Relaxed structures: In0.3125Ga0.6875As0.0625Sb0.9375/In0.5Al0.5As0.5625Sb0.4375 on GaSb(001)

Each layer is strained to the substrate's lattice, and an alloy is one quasirandom cell.

Bulk In0.3125Ga0.6875As0.0625Sb0.9375, strained in its (001) plane (1 As, 11 Ga, 5 In and 15 Sb atoms), relaxed in r2SCAN+rVV10:
32
Lattice="8.6394 0 0 0 8.6394 0 0 0 12.6325" pbc="T T T"
In 0.026 4.332 0.725
Ga 4.293 4.333 0.716
Ga 0.004 8.626 0.679
Ga 4.313 8.626 0.681
Sb 6.491 8.638 2.166
Sb 6.386 4.315 2.284
Sb 2.141 8.561 2.259
Sb 2.248 4.409 2.382
In 6.488 2.116 3.949
In 6.485 6.519 3.946
In 2.146 2.14 3.976
Ga 2.145 6.509 3.971
Sb 0.061 6.462 5.638
Sb 4.242 6.563 5.565
Sb 4.333 2.08 5.662
Sb 8.618 2.183 5.731
Ga 0.008 8.621 7.18
Ga 4.31 8.615 7.178
In 4.407 4.347 7.26
Ga 8.562 4.341 7.275
Sb 2.174 8.636 8.707
Sb 6.466 8.617 8.69
Sb 2.08 4.324 8.806
As 6.571 4.331 8.793
Ga 6.483 2.221 10.186
Ga 6.485 6.407 10.187
Ga 2.167 2.132 10.258
Ga 2.169 6.508 10.264
Sb 0.001 2.083 11.732
Sb 8.63 6.555 11.714
Sb 4.321 2.179 11.787
Sb 4.338 6.46 11.769

A superlattice of the two layers (10 Al, 14 As, 15 Ga, 23 In and 34 Sb atoms), relaxed in r2SCAN:
96
Lattice="8.6394 0 0 0 8.6394 0 0 0 37.0381" pbc="T T T"
Ga 4.298 0.057 0.823
Ga 4.268 4.265 0.791
In 0.04 4.37 0.774
Ga 0.016 8.608 0.815
Sb 6.388 4.321 2.315
Sb 6.491 8.631 2.26
Sb 2.139 8.574 2.384
Sb 2.238 4.4 2.458
In 6.505 2.133 3.991
Ga 2.155 6.501 4.035
In 6.468 6.5 4.001
In 2.129 2.153 4.064
Sb 4.241 6.56 5.62
Sb 4.346 2.084 5.694
Sb 0.057 6.457 5.665
Sb 8.606 2.191 5.788
Ga 0.004 8.616 7.195
Ga 4.316 8.622 7.205
In 4.412 4.341 7.287
Ga 8.56 4.352 7.299
Sb 2.168 8.635 8.71
Sb 6.474 8.615 8.703
Sb 2.078 4.323 8.805
As 6.578 4.333 8.798
Ga 2.161 2.134 10.242
Ga 6.496 2.227 10.172
Ga 6.499 6.401 10.178
Ga 2.165 6.503 10.25
Sb 0.004 2.093 11.714
Sb 4.327 2.184 11.734
Sb 4.345 6.449 11.717
Sb 8.633 6.543 11.704
Ga 4.322 8.622 13.213
Ga 4.305 4.331 13.286
Ga 0.002 8.63 13.264
In 0.025 4.326 13.355
Sb 6.469 0.001 14.714
Sb 2.174 8.557 14.778
Sb 6.366 4.302 14.881
Sb 2.284 4.403 14.954
In 2.204 2.109 16.5
In 6.424 2.086 16.523
Ga 2.202 6.529 16.487
In 6.453 6.535 16.493
Sb 0.092 6.484 18.058
Sb 4.239 6.615 18.144
Sb 0 2.136 18.156
Sb 4.306 2.033 18.285
In 8.58 4.332 19.812
In 4.357 4.363 19.756
In 0.033 8.609 19.86
Al 4.297 8.598 19.877
As 6.369 8.617 21.206
As 6.446 4.315 21.337
As 2.281 8.567 21.307
Sb 2.172 4.382 21.461
In 6.368 2.098 22.796
In 6.427 6.515 22.786
Al 2.207 6.642 22.813
In 2.263 2.009 22.93
Sb 0.083 6.659 24.348
Sb 8.6 2.022 24.46
As 4.349 2.083 24.517
Sb 4.226 6.513 24.481
Al 4.285 4.19 25.796
In 0.048 4.374 25.904
Al 4.309 0.084 25.981
Al 0.007 8.619 26.103
As 6.439 8.575 27.286
As 2.195 0.041 27.388
Sb 6.353 4.396 27.397
Sb 2.299 4.283 27.518
Al 2.306 6.633 28.801
Al 6.32 6.647 28.786
Al 2.189 2.01 28.916
In 6.455 2.03 28.882
Sb 8.621 6.524 30.127
As 0.098 2.079 30.234
As 4.325 6.663 30.236
As 4.222 2.006 30.322
In 4.348 4.349 31.588
In 8.582 4.231 31.711
Al 4.306 8.637 31.743
In 0.025 0.046 31.876
As 6.328 0.047 33.146
As 6.42 4.266 33.192
As 2.325 8.581 33.227
Sb 2.192 4.395 33.322
In 6.416 6.496 34.603
Al 2.225 6.636 34.702
In 2.319 2.044 34.813
In 6.31 2.134 34.77
Sb 0.063 6.609 36.179
Sb 8.636 2.054 36.305
Sb 4.255 6.494 36.363
As 4.308 2.147 36.507
